Relaxed structures from a DFT study of these cases:
- Ni in place of one Si atom in the top plane of the Si-terminated Mo3Si(110) surface
- Ni in place of one Si atom 3.2 Å below the Si-terminated Mo3Si(110) surface

They can include metastable forms, forms that only their symmetry keeps from distorting, and reference structures, such as a clean host or a free molecule. Many lattices were held, and may come from another functional. Learned potentials proposed many of the starting structures, and made any amorphous part.

A slab (36 Mo, 1 Ni and 15 Si atoms), relaxed in rev-vdW-DF2 with the first 16 atoms held:
52
Lattice="8.4742 0 0 -2.8247 7.9895 0 0 0 23.9" pbc="T T F"
Si 0 0 5.5
Si 4.237 0 5.5
Si -1.412 3.995 5.5
Si 2.825 3.995 5.5
Mo 6.356 1.498 6.365
Mo 0.706 2.497 6.365
Mo 0.706 5.493 6.365
Mo 3.531 6.491 6.365
Mo 2.119 0 7.23
Mo 3.531 1.997 7.23
Mo 4.943 3.995 7.23
Mo -2.119 5.992 7.23
Mo 7.768 0.499 8.095
Mo -0.706 3.495 8.095
Mo 2.119 4.494 8.095
Mo 2.119 7.49 8.095
Si 1.411 2 8.932
Si 5.65 1.997 8.935
Si 0.002 5.991 8.927
Si 4.234 5.993 8.932
Mo 3.51 0.512 9.832
Mo 3.552 3.48 9.841
Mo 6.337 4.51 9.832
Mo -2.103 7.479 9.828
Mo 6.351 0.005 10.678
Mo 7.762 2 10.679
Mo 0.71 3.995 10.659
Mo 2.119 5.988 10.659
Mo 2.105 1.504 11.547
Mo 4.933 5.504 11.547
Mo -0.703 6.489 11.542
Mo 4.966 2.48 11.564
Si 8.454 0.014 12.424
Si -1.414 4.009 12.406
Si 2.84 3.984 12.413
Si 1.398 7.987 12.406
Mo 0.628 2.565 13.268
Mo 0.789 5.435 13.255
Mo 3.441 6.542 13.268
Mo 6.402 1.465 13.357
Mo 2.119 0.016 14.11
Mo 3.509 1.998 14.088
Mo 4.935 4.015 14.088
Mo 6.34 5.986 14.11
Mo 7.893 0.411 15.023
Mo -0.776 3.524 15.029
Mo 2.068 7.547 15.029
Mo 2.204 4.434 15.069
Si 0.072 5.942 15.621
Si 1.361 2.046 15.658
Ni 5.678 1.977 15.659
Si 4.174 6.025 15.657

A slab (36 Mo, 1 Ni and 15 Si atoms), relaxed in rev-vdW-DF2 with the first 16 atoms held:
52
Lattice="8.4742 0 0 -2.8247 7.9895 0 0 0 23.9" pbc="T T F"
Si 0 0 5.5
Si 4.237 0 5.5
Si -1.412 3.995 5.5
Si 2.825 3.995 5.5
Mo 6.356 1.498 6.365
Mo 0.706 2.497 6.365
Mo 0.706 5.493 6.365
Mo 3.531 6.491 6.365
Mo 2.119 0 7.23
Mo 3.531 1.997 7.23
Mo 4.943 3.995 7.23
Mo -2.119 5.992 7.23
Mo 7.768 0.499 8.095
Mo -0.706 3.495 8.095
Mo 2.119 4.494 8.095
Mo 2.119 7.49 8.095
Si 1.407 1.999 8.932
Si 5.662 1.989 8.946
Si 4.234 5.997 8.932
Si -0.009 5.998 8.953
Mo 3.511 0.517 9.834
Mo 3.554 3.479 9.828
Mo 6.332 4.507 9.834
Mo -2.111 7.485 9.834
Mo -0.703 1.999 10.675
Mo 0.71 3.99 10.665
Mo 2.124 5.99 10.665
Mo 3.53 7.986 10.675
Mo 2.11 1.49 11.546
Mo 4.948 5.503 11.546
Mo 4.952 2.49 11.555
Mo -0.705 6.491 11.551
Si -1.41 3.999 12.414
Si 2.825 3.994 12.411
Ni -2.816 7.983 12.421
Si 1.409 7.986 12.414
Mo 6.445 1.435 13.248
Mo 0.612 2.533 13.27
Mo 0.779 5.441 13.259
Mo 3.465 6.568 13.27
Mo 2.106 0.012 14.111
Mo 3.528 1.996 14.106
Mo 4.944 3.997 14.106
Mo 6.34 6 14.111
Mo 7.874 0.425 15.05
Mo -0.764 3.539 15.066
Mo 2.177 4.453 15.061
Mo 2.059 7.531 15.066
Si 5.736 1.937 15.616
Si 0.039 5.965 15.625
Si 1.354 2.04 15.651
Si 4.178 6.033 15.651
